Relaxed structures from a DFT study of Ag at the Σ11 (113)[1-10] symmetric tilt grain boundary in fcc Ir

They can include metastable forms and reference structures, such as a clean host or a free molecule. Learned potentials proposed many of the starting structures, and made any amorphous part.

A periodic cell (154 Ir atoms), relaxed in r2SCAN with the first 21 atoms held:
154
Lattice="9.5158 -4.5086 0 0 9.0173 0 0 0 25.7641" pbc="T T T"
Ir 7.477 -2.276 0
Ir 0.68 2.233 0
Ir 3.399 2.233 0
Ir 6.117 2.233 0
Ir 8.836 2.233 0
Ir 2.039 6.741 0
Ir 4.758 6.741 0
Ir 2.039 0.203 1.291
Ir 4.758 0.203 1.291
Ir 7.477 0.203 1.291
Ir 0.68 4.712 1.291
Ir 3.399 4.712 1.291
Ir 6.117 4.712 1.291
Ir 8.836 4.712 1.291
Ir 2.039 0.203 24.473
Ir 4.758 0.203 24.473
Ir 7.477 0.203 24.473
Ir 0.68 4.712 24.473
Ir 3.399 4.712 24.473
Ir 6.117 4.712 24.473
Ir 8.836 4.712 24.473
Ir 6.12 -1.839 2.342
Ir 8.838 -1.839 2.342
Ir 2.042 2.67 2.342
Ir 4.76 2.67 2.342
Ir 7.479 2.67 2.342
Ir 0.682 7.178 2.342
Ir 3.401 7.178 2.342
Ir 0.678 0.621 3.557
Ir 3.397 0.621 3.556
Ir 6.116 0.621 3.557
Ir 8.835 0.621 3.557
Ir 2.038 5.129 3.557
Ir 4.757 5.129 3.557
Ir 7.475 5.129 3.557
Ir 4.757 -1.436 4.695
Ir 7.476 -1.436 4.695
Ir 0.679 3.073 4.695
Ir 3.397 3.073 4.695
Ir 6.116 3.073 4.695
Ir 8.835 3.072 4.695
Ir 2.038 7.581 4.695
Ir 8.838 -3.482 5.865
Ir 2.041 1.027 5.864
Ir 4.759 1.027 5.864
Ir 7.478 1.026 5.865
Ir 0.681 5.535 5.865
Ir 3.4 5.535 5.865
Ir 6.119 5.535 5.865
Ir 3.397 -1.024 7.016
Ir 6.116 -1.024 7.016
Ir 8.834 -1.023 7.017
Ir 2.038 3.485 7.017
Ir 4.757 3.485 7.017
Ir 7.476 3.485 7.017
Ir 0.679 7.994 7.016
Ir 7.478 -3.069 8.187
Ir 0.681 1.44 8.186
Ir 3.4 1.439 8.186
Ir 6.119 1.44 8.186
Ir 8.837 1.439 8.187
Ir 2.04 5.947 8.187
Ir 4.759 5.947 8.187
Ir 2.041 -0.618 9.324
Ir 4.759 -0.618 9.324
Ir 7.477 -0.617 9.325
Ir 0.681 3.891 9.325
Ir 3.4 3.891 9.325
Ir 6.119 3.891 9.325
Ir 8.838 3.892 9.325
Ir 6.115 -2.666 10.539
Ir 8.834 -2.666 10.538
Ir 2.037 1.842 10.538
Ir 4.756 1.842 10.538
Ir 7.475 1.843 10.538
Ir 3.397 6.35 10.538
Ir 0.678 6.351 10.539
Ir 0.679 -0.198 11.592
Ir 3.398 -0.2 11.591
Ir 6.117 -0.198 11.592
Ir 8.835 -0.198 11.592
Ir 2.038 4.308 11.592
Ir 4.757 4.308 11.592
Ir 7.477 4.31 11.592
Ir 4.76 -2.231 12.88
Ir 7.479 -2.229 12.88
Ir 0.681 2.279 12.88
Ir 3.401 2.278 12.88
Ir 6.121 2.279 12.88
Ir 8.839 2.279 12.88
Ir 2.042 6.786 12.88
Ir 0.683 -0.201 14.172
Ir 3.401 -0.203 14.172
Ir 6.12 -0.201 14.172
Ir 8.838 -0.201 14.172
Ir 2.042 4.305 14.172
Ir 4.761 4.305 14.172
Ir 7.48 4.308 14.172
Ir 6.118 -2.668 15.223
Ir 8.836 -2.668 15.224
Ir 2.04 1.839 15.224
Ir 4.759 1.839 15.224
Ir 7.478 1.84 15.224
Ir 0.681 6.349 15.223
Ir 3.399 6.348 15.224
Ir 2.041 -0.618 16.439
Ir 4.759 -0.618 16.439
Ir 7.478 -0.617 16.439
Ir 0.681 3.891 16.438
Ir 3.4 3.89 16.438
Ir 6.12 3.891 16.438
Ir 8.839 3.891 16.439
Ir 7.477 -3.07 17.576
Ir 0.68 1.439 17.576
Ir 3.399 1.438 17.577
Ir 6.118 1.439 17.576
Ir 8.836 1.439 17.576
Ir 2.039 5.947 17.576
Ir 4.758 5.947 17.576
Ir 3.399 -1.025 18.748
Ir 6.118 -1.025 18.747
Ir 8.837 -1.025 18.747
Ir 2.04 3.484 18.747
Ir 4.759 3.484 18.747
Ir 7.478 3.484 18.747
Ir 0.681 7.992 18.747
Ir 8.838 -3.483 19.898
Ir 2.041 1.026 19.898
Ir 4.76 1.026 19.898
Ir 7.478 1.025 19.898
Ir 0.681 5.534 19.898
Ir 3.4 5.534 19.898
Ir 6.119 5.534 19.898
Ir 4.76 -1.438 21.069
Ir 7.479 -1.438 21.069
Ir 0.682 3.071 21.069
Ir 3.401 3.071 21.069
Ir 6.12 3.071 21.069
Ir 8.839 3.071 21.069
Ir 2.042 7.579 21.069
Ir 0.681 0.619 22.207
Ir 3.4 0.619 22.207
Ir 6.118 0.619 22.207
Ir 8.837 0.619 22.207
Ir 2.04 5.128 22.207
Ir 4.759 5.128 22.206
Ir 7.478 5.128 22.206
Ir 6.119 -1.839 23.421
Ir 8.838 -1.839 23.421
Ir 2.041 2.67 23.422
Ir 4.76 2.67 23.422
Ir 7.479 2.67 23.422
Ir 0.682 7.179 23.421
Ir 3.401 7.179 23.421

A slab (1 Ag and 154 Ir atoms), relaxed in r2SCAN with the first 21 atoms held:
155
Lattice="9.5158 -4.5086 0 0 9.0173 0 0 0 37.1" pbc="T T F"
Ir 2.036 0.199 17.839
Ir 4.755 0.199 17.839
Ir 7.474 0.199 17.839
Ir 0.677 4.708 17.839
Ir 3.396 4.707 17.839
Ir 6.114 4.707 17.839
Ir 8.833 4.707 17.839
Ir 7.474 -2.278 19.133
Ir 0.677 2.231 19.133
Ir 3.396 2.231 19.133
Ir 6.114 2.231 19.133
Ir 8.833 2.231 19.133
Ir 2.036 6.739 19.133
Ir 4.755 6.739 19.133
Ir 2.036 0.206 20.416
Ir 4.755 0.206 20.416
Ir 7.474 0.206 20.416
Ir 0.677 4.715 20.416
Ir 3.396 4.715 20.416
Ir 6.114 4.715 20.416
Ir 8.833 4.715 20.416
Ir 4.755 -2.201 6.493
Ir 7.474 -2.201 6.493
Ir 0.677 2.307 6.493
Ir 3.395 2.307 6.493
Ir 6.114 2.307 6.493
Ir 8.833 2.307 6.493
Ir 2.036 6.816 6.493
Ir 0.674 -0.18 7.389
Ir 3.393 -0.18 7.389
Ir 6.112 -0.179 7.389
Ir 8.831 -0.18 7.389
Ir 2.034 4.329 7.389
Ir 4.752 4.329 7.389
Ir 7.471 4.329 7.389
Ir 6.114 -2.696 8.665
Ir 8.833 -2.696 8.665
Ir 2.036 1.813 8.665
Ir 4.755 1.813 8.665
Ir 7.473 1.813 8.666
Ir 0.676 6.321 8.665
Ir 3.395 6.321 8.665
Ir 2.037 -0.616 9.792
Ir 4.756 -0.616 9.792
Ir 7.475 -0.616 9.792
Ir 0.678 3.893 9.792
Ir 3.397 3.893 9.792
Ir 6.116 3.893 9.792
Ir 8.834 3.893 9.792
Ir 7.473 -3.076 10.943
Ir 0.676 1.433 10.943
Ir 3.394 1.433 10.943
Ir 6.113 1.433 10.943
Ir 8.832 1.433 10.943
Ir 2.035 5.941 10.943
Ir 4.754 5.941 10.943
Ir 3.395 -1.027 12.098
Ir 6.113 -1.027 12.098
Ir 8.832 -1.027 12.098
Ir 2.035 3.482 12.098
Ir 4.754 3.482 12.098
Ir 7.473 3.482 12.098
Ir 0.676 7.991 12.098
Ir 8.833 -3.484 13.275
Ir 2.036 1.025 13.275
Ir 4.755 1.025 13.275
Ir 7.474 1.025 13.275
Ir 0.677 5.533 13.275
Ir 3.396 5.533 13.275
Ir 6.114 5.533 13.275
Ir 4.754 -1.438 14.425
Ir 7.473 -1.438 14.425
Ir 0.676 3.071 14.425
Ir 3.395 3.071 14.425
Ir 6.114 3.071 14.425
Ir 8.833 3.071 14.425
Ir 2.036 7.579 14.425
Ir 0.676 0.617 15.578
Ir 3.395 0.617 15.578
Ir 6.114 0.617 15.578
Ir 8.832 0.618 15.578
Ir 2.035 5.126 15.578
Ir 4.754 5.126 15.578
Ir 7.473 5.126 15.578
Ir 6.116 -1.841 16.787
Ir 8.834 -1.841 16.787
Ir 2.037 2.667 16.787
Ir 4.756 2.667 16.787
Ir 7.475 2.667 16.787
Ir 0.678 7.176 16.787
Ir 3.397 7.176 16.787
Ir 6.114 -1.836 21.47
Ir 8.832 -1.837 21.467
Ir 2.035 2.672 21.469
Ir 4.755 2.672 21.469
Ir 7.474 2.672 21.468
Ir 0.676 7.181 21.469
Ir 3.395 7.181 21.469
Ir 0.676 0.623 22.689
Ir 3.396 0.624 22.691
Ir 6.115 0.623 22.69
Ir 8.835 0.622 22.688
Ir 2.037 5.132 22.69
Ir 4.754 5.132 22.69
Ir 7.471 5.13 22.687
Ir 4.754 -1.432 23.817
Ir 7.474 -1.432 23.819
Ir 0.678 3.076 23.815
Ir 3.396 3.076 23.815
Ir 6.113 3.076 23.816
Ir 8.834 3.077 23.819
Ir 2.037 7.585 23.817
Ir 8.832 -3.48 25.002
Ir 2.034 1.028 25.002
Ir 4.758 1.029 25.002
Ir 7.476 1.029 25.002
Ir 0.677 5.537 25.005
Ir 3.396 5.538 25.006
Ir 6.114 5.537 25.005
Ir 8.834 -1.022 26.148
Ir 7.471 3.487 26.147
Ir 3.394 -1.023 26.153
Ir 6.115 -1.023 26.151
Ir 2.037 3.487 26.151
Ir 4.752 3.487 26.151
Ir 0.674 7.995 26.151
Ir 7.473 -3.07 27.308
Ir 0.676 1.44 27.316
Ir 3.395 1.439 27.305
Ir 6.115 1.44 27.316
Ir 8.835 1.439 27.309
Ir 2.035 5.948 27.314
Ir 4.756 5.948 27.314
Ir 2.036 -0.637 28.43
Ir 4.756 -0.637 28.43
Ir 7.477 -0.64 28.428
Ir 0.681 3.866 28.431
Ir 3.397 3.871 28.435
Ir 6.111 3.866 28.432
Ir 8.831 3.869 28.428
Ir 6.115 -2.631 29.715
Ir 8.819 -2.635 29.717
Ir 2.001 1.855 29.668
Ir 4.787 1.855 29.667
Ir 7.484 1.873 29.717
Ir 0.672 6.386 29.717
Ir 3.393 6.395 29.712
Ir 0.665 -0.16 30.614
Ir 3.396 -0.164 30.628
Ir 6.128 -0.16 30.613
Ir 8.835 -0.15 30.609
Ir 2.03 4.387 30.618
Ir 4.761 4.387 30.619
Ir 7.473 4.358 30.609
Ag 3.395 2.35 32.006

A slab (1 Ag and 153 Ir atoms), relaxed in r2SCAN with the first 21 atoms held:
154
Lattice="9.5158 -4.5086 0 0 9.0173 0 0 0 37.1" pbc="T T F"
Ir 2.036 0.199 17.839
Ir 4.755 0.199 17.839
Ir 7.474 0.199 17.839
Ir 0.677 4.708 17.839
Ir 3.396 4.707 17.839
Ir 6.114 4.707 17.839
Ir 8.833 4.707 17.839
Ir 7.474 -2.278 19.133
Ir 0.677 2.231 19.133
Ir 3.396 2.231 19.133
Ir 6.114 2.231 19.133
Ir 8.833 2.231 19.133
Ir 2.036 6.739 19.133
Ir 4.755 6.739 19.133
Ir 2.036 0.206 20.416
Ir 4.755 0.206 20.416
Ir 7.474 0.206 20.416
Ir 0.677 4.715 20.416
Ir 3.396 4.715 20.416
Ir 6.114 4.715 20.416
Ir 8.833 4.715 20.416
Ag 3.396 2.242 6.122
Ir 4.77 -2.206 6.475
Ir 7.462 -2.193 6.502
Ir 0.598 2.309 6.49
Ir 6.193 2.308 6.49
Ir 8.847 2.316 6.501
Ir 2.02 6.813 6.475
Ir 0.691 -0.161 7.394
Ir 6.096 -0.163 7.393
Ir 8.808 -0.165 7.395
Ir 7.494 4.342 7.396
Ir 3.395 -0.245 7.487
Ir 2 4.314 7.464
Ir 4.789 4.316 7.465
Ir 2.054 1.829 8.64
Ir 4.737 1.829 8.639
Ir 3.396 6.316 8.638
Ir 6.096 -2.699 8.671
Ir 8.837 -2.694 8.674
Ir 7.469 1.815 8.673
Ir 0.695 6.317 8.67
Ir 2.032 -0.608 9.8
Ir 4.76 -0.608 9.8
Ir 7.469 -0.627 9.797
Ir 0.672 3.886 9.797
Ir 3.396 3.891 9.763
Ir 6.122 3.886 9.796
Ir 8.841 3.882 9.796
Ir 7.469 -3.074 10.94
Ir 0.677 1.433 10.942
Ir 3.394 1.432 10.937
Ir 6.112 1.434 10.941
Ir 8.835 1.435 10.94
Ir 2.038 5.935 10.95
Ir 4.751 5.934 10.951
Ir 3.395 -1.026 12.096
Ir 6.11 -1.029 12.105
Ir 8.83 -1.026 12.101
Ir 2.036 3.481 12.099
Ir 4.753 3.48 12.098
Ir 7.475 3.483 12.101
Ir 0.679 7.988 12.106
Ir 8.84 -3.483 13.262
Ir 2.039 1.025 13.273
Ir 4.752 1.024 13.273
Ir 7.467 1.026 13.262
Ir 0.677 5.532 13.276
Ir 3.396 5.534 13.276
Ir 6.115 5.532 13.277
Ir 4.755 -1.44 14.427
Ir 7.474 -1.438 14.429
Ir 0.675 3.071 14.427
Ir 3.395 3.07 14.423
Ir 6.115 3.072 14.427
Ir 8.832 3.07 14.429
Ir 2.035 7.578 14.427
Ir 0.677 0.617 15.576
Ir 3.395 0.617 15.578
Ir 6.113 0.617 15.576
Ir 8.831 0.618 15.575
Ir 2.035 5.125 15.58
Ir 4.753 5.125 15.58
Ir 7.474 5.127 15.576
Ir 6.116 -1.842 16.788
Ir 8.835 -1.841 16.785
Ir 2.037 2.667 16.787
Ir 4.757 2.667 16.787
Ir 7.474 2.667 16.785
Ir 0.678 7.176 16.787
Ir 3.397 7.175 16.788
Ir 6.114 -1.836 21.469
Ir 8.833 -1.836 21.468
Ir 2.036 2.672 21.468
Ir 4.755 2.672 21.468
Ir 7.473 2.672 21.468
Ir 0.677 7.181 21.468
Ir 3.395 7.181 21.468
Ir 0.676 0.623 22.691
Ir 3.395 0.623 22.69
Ir 6.114 0.623 22.69
Ir 8.833 0.623 22.69
Ir 2.036 5.132 22.691
Ir 4.755 5.132 22.691
Ir 7.473 5.131 22.69
Ir 4.755 -1.432 23.815
Ir 7.474 -1.432 23.815
Ir 0.677 3.076 23.815
Ir 3.396 3.076 23.815
Ir 6.115 3.076 23.815
Ir 8.833 3.076 23.815
Ir 2.036 7.585 23.815
Ir 8.833 -3.48 25.004
Ir 2.036 1.029 25.004
Ir 4.755 1.029 25.004
Ir 7.474 1.029 25.004
Ir 0.677 5.538 25.004
Ir 3.396 5.537 25.004
Ir 6.114 5.537 25.004
Ir 3.394 -1.022 26.151
Ir 6.113 -1.022 26.151
Ir 8.832 -1.022 26.151
Ir 2.035 3.487 26.151
Ir 4.754 3.487 26.151
Ir 7.473 3.487 26.151
Ir 0.676 7.996 26.151
Ir 7.474 -3.069 27.312
Ir 0.677 1.44 27.312
Ir 3.396 1.44 27.312
Ir 6.115 1.44 27.312
Ir 8.834 1.44 27.312
Ir 2.036 5.949 27.312
Ir 4.755 5.949 27.312
Ir 2.036 -0.64 28.427
Ir 4.755 -0.64 28.426
Ir 7.474 -0.64 28.427
Ir 0.677 3.869 28.427
Ir 3.396 3.869 28.427
Ir 6.115 3.869 28.427
Ir 8.834 3.869 28.427
Ir 6.112 -2.63 29.716
Ir 8.831 -2.63 29.716
Ir 2.034 1.878 29.716
Ir 4.753 1.878 29.716
Ir 7.472 1.878 29.716
Ir 0.675 6.387 29.716
Ir 3.394 6.387 29.716
Ir 0.677 -0.146 30.603
Ir 3.396 -0.146 30.603
Ir 6.115 -0.146 30.603
Ir 8.833 -0.146 30.603
Ir 2.036 4.363 30.603
Ir 4.755 4.363 30.603
Ir 7.474 4.363 30.603

A slab (1 Ag and 154 Ir atoms), relaxed in r2SCAN with the first 21 atoms held:
155
Lattice="9.5158 -4.5086 0 0 9.0173 0 0 0 37.1" pbc="T T F"
Ir 2.036 0.199 17.839
Ir 4.755 0.199 17.839
Ir 7.474 0.199 17.839
Ir 0.677 4.708 17.839
Ir 3.396 4.707 17.839
Ir 6.114 4.707 17.839
Ir 8.833 4.707 17.839
Ir 7.474 -2.278 19.133
Ir 0.677 2.231 19.133
Ir 3.396 2.231 19.133
Ir 6.114 2.231 19.133
Ir 8.833 2.231 19.133
Ir 2.036 6.739 19.133
Ir 4.755 6.739 19.133
Ir 2.036 0.206 20.416
Ir 4.755 0.206 20.416
Ir 7.474 0.206 20.416
Ir 0.677 4.715 20.416
Ir 3.396 4.715 20.416
Ir 6.114 4.715 20.416
Ir 8.833 4.715 20.416
Ag 0.682 4.799 5.09
Ir 4.759 -2.209 6.485
Ir 7.466 -2.218 6.482
Ir 0.682 2.286 6.467
Ir 3.413 2.291 6.481
Ir 6.12 2.299 6.486
Ir 8.832 2.327 6.476
Ir 2.047 6.837 6.476
Ir 0.678 -0.175 7.392
Ir 3.4 -0.184 7.39
Ir 6.105 -0.187 7.386
Ir 8.803 -0.205 7.432
Ir 2.071 4.303 7.435
Ir 4.77 4.321 7.387
Ir 7.474 4.324 7.387
Ir 6.116 -2.698 8.664
Ir 8.836 -2.697 8.661
Ir 2.042 1.812 8.66
Ir 4.762 1.81 8.663
Ir 7.481 1.807 8.66
Ir 0.681 6.321 8.657
Ir 3.397 6.316 8.659
Ir 2.042 -0.62 9.789
Ir 4.759 -0.62 9.794
Ir 7.479 -0.618 9.787
Ir 0.681 3.889 9.797
Ir 3.4 3.891 9.786
Ir 6.121 3.888 9.794
Ir 8.837 3.889 9.789
Ir 7.475 -3.079 10.942
Ir 0.679 1.429 10.94
Ir 3.4 1.429 10.942
Ir 6.119 1.43 10.945
Ir 8.838 1.43 10.941
Ir 2.037 5.939 10.941
Ir 4.756 5.939 10.945
Ir 3.398 -1.029 12.097
Ir 6.115 -1.03 12.099
Ir 8.833 -1.029 12.099
Ir 2.042 3.48 12.099
Ir 4.759 3.479 12.099
Ir 7.476 3.479 12.097
Ir 0.679 7.989 12.096
Ir 8.836 -3.486 13.273
Ir 2.038 1.022 13.273
Ir 4.758 1.023 13.272
Ir 7.478 1.023 13.274
Ir 0.68 5.532 13.274
Ir 3.397 5.532 13.274
Ir 6.117 5.532 13.271
Ir 4.755 -1.441 14.428
Ir 7.475 -1.44 14.425
Ir 0.679 3.07 14.423
Ir 3.398 3.069 14.425
Ir 6.118 3.068 14.428
Ir 8.835 3.069 14.425
Ir 2.037 7.578 14.425
Ir 0.677 0.617 15.577
Ir 3.396 0.617 15.577
Ir 6.114 0.616 15.578
Ir 8.833 0.616 15.577
Ir 2.038 5.125 15.577
Ir 4.756 5.125 15.578
Ir 7.474 5.125 15.577
Ir 6.117 -1.842 16.787
Ir 8.836 -1.842 16.787
Ir 2.038 2.667 16.787
Ir 4.757 2.667 16.787
Ir 7.476 2.667 16.786
Ir 0.679 7.175 16.788
Ir 3.398 7.176 16.787
Ir 6.114 -1.837 21.468
Ir 8.833 -1.837 21.468
Ir 2.036 2.672 21.468
Ir 4.755 2.672 21.468
Ir 7.474 2.672 21.468
Ir 0.676 7.181 21.469
Ir 3.395 7.181 21.468
Ir 0.676 0.623 22.691
Ir 3.395 0.623 22.691
Ir 6.114 0.623 22.69
Ir 8.833 0.623 22.691
Ir 2.036 5.131 22.691
Ir 4.755 5.131 22.691
Ir 7.473 5.131 22.691
Ir 4.755 -1.433 23.815
Ir 7.474 -1.433 23.815
Ir 0.677 3.076 23.815
Ir 3.396 3.076 23.815
Ir 6.114 3.076 23.815
Ir 8.833 3.076 23.815
Ir 2.036 7.585 23.815
Ir 8.833 -3.48 25.005
Ir 2.036 1.028 25.005
Ir 4.755 1.028 25.005
Ir 7.474 1.028 25.005
Ir 0.677 5.537 25.005
Ir 3.396 5.537 25.005
Ir 6.114 5.537 25.005
Ir 3.394 -1.022 26.151
Ir 6.113 -1.022 26.151
Ir 8.832 -1.022 26.151
Ir 2.035 3.486 26.151
Ir 4.754 3.486 26.151
Ir 7.473 3.486 26.151
Ir 0.675 7.995 26.151
Ir 7.474 -3.07 27.312
Ir 0.677 1.439 27.312
Ir 3.396 1.439 27.312
Ir 6.115 1.439 27.312
Ir 8.833 1.439 27.312
Ir 2.036 5.948 27.312
Ir 4.755 5.948 27.312
Ir 2.036 -0.641 28.427
Ir 4.755 -0.641 28.427
Ir 7.474 -0.641 28.427
Ir 0.677 3.868 28.427
Ir 3.396 3.868 28.427
Ir 6.115 3.868 28.427
Ir 8.833 3.868 28.427
Ir 6.112 -2.631 29.717
Ir 8.831 -2.631 29.716
Ir 2.034 1.877 29.716
Ir 4.753 1.877 29.717
Ir 7.472 1.877 29.716
Ir 0.675 6.386 29.716
Ir 3.393 6.386 29.717
Ir 0.677 -0.147 30.603
Ir 3.396 -0.147 30.603
Ir 6.114 -0.147 30.603
Ir 8.833 -0.147 30.603
Ir 2.036 4.362 30.603
Ir 4.755 4.362 30.603
Ir 7.474 4.362 30.603

A slab (154 Ir atoms), relaxed in r2SCAN with the first 21 atoms held:
154
Lattice="9.5158 -4.5086 0 0 9.0173 0 0 0 37.1" pbc="T T F"
Ir 2.036 0.199 17.839
Ir 4.755 0.199 17.839
Ir 7.474 0.199 17.839
Ir 0.677 4.708 17.839
Ir 3.396 4.707 17.839
Ir 6.114 4.707 17.839
Ir 8.833 4.707 17.839
Ir 7.474 -2.278 19.133
Ir 0.677 2.231 19.133
Ir 3.396 2.231 19.133
Ir 6.114 2.231 19.133
Ir 8.833 2.231 19.133
Ir 2.036 6.739 19.133
Ir 4.755 6.739 19.133
Ir 2.036 0.206 20.416
Ir 4.755 0.206 20.416
Ir 7.474 0.206 20.416
Ir 0.677 4.715 20.416
Ir 3.396 4.715 20.416
Ir 6.114 4.715 20.416
Ir 8.833 4.715 20.416
Ir 4.754 -2.197 6.495
Ir 7.473 -2.197 6.495
Ir 0.676 2.312 6.495
Ir 3.395 2.312 6.495
Ir 6.114 2.312 6.495
Ir 8.833 2.312 6.495
Ir 2.036 6.821 6.495
Ir 0.674 -0.175 7.39
Ir 3.392 -0.175 7.39
Ir 6.111 -0.175 7.39
Ir 8.83 -0.175 7.39
Ir 2.033 4.334 7.39
Ir 4.752 4.334 7.39
Ir 7.471 4.334 7.39
Ir 6.114 -2.691 8.667
Ir 8.832 -2.691 8.667
Ir 2.035 1.817 8.667
Ir 4.754 1.817 8.667
Ir 7.473 1.817 8.667
Ir 0.676 6.326 8.667
Ir 3.395 6.326 8.667
Ir 2.037 -0.612 9.793
Ir 4.756 -0.612 9.793
Ir 7.475 -0.612 9.793
Ir 0.678 3.897 9.793
Ir 3.396 3.897 9.793
Ir 6.115 3.897 9.793
Ir 8.834 3.897 9.793
Ir 7.472 -3.072 10.944
Ir 0.675 1.436 10.944
Ir 3.394 1.436 10.944
Ir 6.113 1.436 10.944
Ir 8.832 1.436 10.944
Ir 2.035 5.945 10.944
Ir 4.753 5.945 10.944
Ir 3.394 -1.024 12.099
Ir 6.113 -1.024 12.099
Ir 8.832 -1.024 12.099
Ir 2.035 3.485 12.099
Ir 4.754 3.485 12.099
Ir 7.473 3.485 12.099
Ir 0.676 7.994 12.099
Ir 8.833 -3.481 13.276
Ir 2.036 1.027 13.276
Ir 4.755 1.027 13.276
Ir 7.474 1.027 13.276
Ir 0.677 5.536 13.276
Ir 3.395 5.536 13.276
Ir 6.114 5.536 13.276
Ir 4.754 -1.436 14.425
Ir 7.473 -1.436 14.425
Ir 0.676 3.073 14.425
Ir 3.395 3.073 14.425
Ir 6.114 3.073 14.425
Ir 8.832 3.073 14.425
Ir 2.035 7.581 14.425
Ir 0.676 0.619 15.579
Ir 3.394 0.619 15.579
Ir 6.113 0.619 15.579
Ir 8.832 0.619 15.579
Ir 2.035 5.128 15.579
Ir 4.754 5.128 15.579
Ir 7.473 5.127 15.579
Ir 6.115 -1.841 16.788
Ir 8.834 -1.841 16.788
Ir 2.037 2.668 16.788
Ir 4.756 2.668 16.787
Ir 7.475 2.668 16.787
Ir 0.678 7.177 16.788
Ir 3.397 7.176 16.788
Ir 6.114 -1.836 21.468
Ir 8.833 -1.836 21.468
Ir 2.036 2.673 21.468
Ir 4.755 2.673 21.468
Ir 7.473 2.673 21.468
Ir 0.676 7.182 21.468
Ir 3.395 7.182 21.468
Ir 0.676 0.625 22.69
Ir 3.395 0.625 22.69
Ir 6.114 0.625 22.69
Ir 8.833 0.625 22.69
Ir 2.036 5.133 22.69
Ir 4.755 5.133 22.69
Ir 7.473 5.133 22.69
Ir 4.755 -1.43 23.815
Ir 7.474 -1.43 23.814
Ir 0.677 3.079 23.814
Ir 3.396 3.079 23.814
Ir 6.114 3.079 23.814
Ir 8.833 3.079 23.814
Ir 2.036 7.588 23.815
Ir 8.833 -3.477 25.003
Ir 2.036 1.032 25.003
Ir 4.755 1.032 25.003
Ir 7.474 1.032 25.003
Ir 0.677 5.541 25.003
Ir 3.395 5.541 25.004
Ir 6.114 5.54 25.003
Ir 3.394 -1.018 26.15
Ir 6.113 -1.018 26.15
Ir 8.832 -1.018 26.15
Ir 2.035 3.49 26.15
Ir 4.754 3.49 26.15
Ir 7.472 3.49 26.15
Ir 0.675 7.999 26.15
Ir 7.474 -3.065 27.311
Ir 0.677 1.444 27.311
Ir 3.396 1.444 27.311
Ir 6.114 1.444 27.311
Ir 8.833 1.444 27.311
Ir 2.036 5.953 27.311
Ir 4.755 5.953 27.311
Ir 2.036 -0.635 28.425
Ir 4.755 -0.635 28.425
Ir 7.474 -0.635 28.425
Ir 0.677 3.873 28.425
Ir 3.396 3.873 28.425
Ir 6.114 3.873 28.425
Ir 8.833 3.873 28.425
Ir 6.112 -2.625 29.715
Ir 8.83 -2.625 29.715
Ir 2.034 1.883 29.713
Ir 4.753 1.883 29.713
Ir 7.472 1.883 29.715
Ir 0.674 6.392 29.715
Ir 3.393 6.392 29.713
Ir 0.677 -0.141 30.602
Ir 3.395 -0.141 30.601
Ir 6.114 -0.141 30.602
Ir 8.833 -0.141 30.601
Ir 2.036 4.368 30.602
Ir 4.755 4.368 30.602
Ir 7.474 4.368 30.601
